Relaxed structures: Cmcm ZrSi2(021) on Cmcm HfGe2(021)

1 cell of ZrSi2(021) on 1 of HfGe2(021), with [100] along [100]; the film is strained by +2.6% and +1.1% in the plane and −0.8% along its normal. The learned potential PET-MAD placed the film on the substrate, for up to three pairs of terminations. DFT then relaxed up to 6 Å on each side of the interface, with the rest of the substrate held and the rest of the film rigid, and the same atoms of each slab alone.

The interface (16 Ge, 8 Hf, 16 Si and 8 Zr atoms), relaxed in r2SCAN+rVV10:
48
Lattice="3.7797 0 0 1.8899 8.3498 0 0 0 40.32" pbc="T T F"
Ge 1.893 5.053 7.441
Ge 1.894 1.212 7.699
Hf 3.78 6.831 8.629
Hf 3.778 3.294 8.803
Ge 3.783 0.497 9.322
Ge 1.889 5.274 9.926
Ge 1.888 2.855 10.739
Ge 3.78 7.943 11.19
Hf 3.779 5.174 11.923
Hf 3.778 1.496 12.173
Ge 1.89 7.091 12.853
Ge 1.89 3.712 13.25
Ge 1.89 1.294 14.129
Ge 3.78 6.265 14.526
Hf 3.777 3.508 15.252
Hf 1.896 8.187 15.488
Ge 1.892 5.426 16.201
Ge 1.89 2.035 16.589
Ge 3.787 7.963 17.457
Ge 3.783 4.594 17.881
Hf 3.78 1.854 18.583
Hf 1.9 6.525 18.842
Ge 1.894 3.75 19.568
Ge 1.891 0.369 19.886
Si 3.787 6.421 20.814
Si 3.782 2.927 21.237
Zr 3.78 0.208 21.878
Zr 1.898 4.91 22.124
Si 1.895 2.144 22.828
Si 3.781 7.025 23.138
Si 3.787 4.823 24.107
Si 3.786 1.34 24.462
Zr 1.891 6.934 25.115
Zr 1.901 3.287 25.38
Si 1.897 0.531 26.07
Si 3.788 5.411 26.419
Si 3.788 3.192 27.363
Si 1.897 8.073 27.713
Zr 1.896 5.324 28.372
Zr 1.897 1.664 28.631
Si 3.786 7.272 29.279
Si 3.787 3.822 29.714
Si 3.788 1.601 30.623
Si 1.9 6.391 31.028
Zr 1.896 3.606 31.705
Zr 1.899 0.021 31.867
Si 3.79 5.69 32.448
Si 3.79 1.794 32.935

The slab of Cmcm HfGe2(021) alone (16 Ge and 8 Hf atoms), relaxed in r2SCAN+rVV10:
24
Lattice="3.7797 0 0 1.8899 8.3498 0 0 0 25.6" pbc="T T F"
Ge 1.893 5.053 6.55
Ge 1.894 1.212 6.808
Hf 3.78 6.831 7.737
Hf 3.778 3.294 7.912
Ge 3.783 0.497 8.431
Ge 1.889 5.274 9.035
Ge 1.888 2.855 9.848
Ge 3.78 7.943 10.299
Hf 3.779 5.174 11.032
Hf 3.778 1.496 11.282
Ge 1.89 7.091 11.962
Ge 1.89 3.712 12.359
Ge 1.89 1.294 13.238
Ge 3.78 6.265 13.635
Hf 3.777 3.519 14.33
Hf 1.891 8.193 14.578
Ge 1.902 5.423 15.309
Ge 1.888 2.141 15.766
Ge 3.78 8.075 16.55
Ge 3.786 4.538 17.17
Hf 3.769 1.72 17.683
Hf 1.895 6.547 17.898
Ge 1.916 3.826 18.8
Ge 3.79 8.318 18.994

The strained slab of Cmcm ZrSi2(021) alone (16 Si and 8 Zr atoms), relaxed in r2SCAN+rVV10:
24
Lattice="3.7797 0 0 1.8899 8.3498 0 0 0 25.6" pbc="T T F"
Si 3.772 6.766 6.762
Si 3.767 2.877 7.155
Zr 3.765 0.168 7.822
Zr 1.897 4.974 8.019
Si 1.889 2.178 8.608
Si 3.777 6.92 9.064
Si 3.779 4.713 9.97
Si 3.773 1.308 10.386
Zr 1.883 6.893 11.04
Zr 1.891 3.246 11.318
Si 1.888 0.485 11.981
Si 3.779 5.365 12.329
Si 3.779 3.146 13.274
Si 1.888 8.027 13.623
Zr 1.887 5.278 14.282
Zr 1.889 1.618 14.541
Si 3.778 7.226 15.189
Si 3.778 3.776 15.625
Si 3.779 1.555 16.533
Si 1.892 6.345 16.938
Zr 1.888 3.56 17.615
Zr 3.781 8.325 17.777
Si 3.781 5.644 18.358
Si 3.781 1.748 18.845
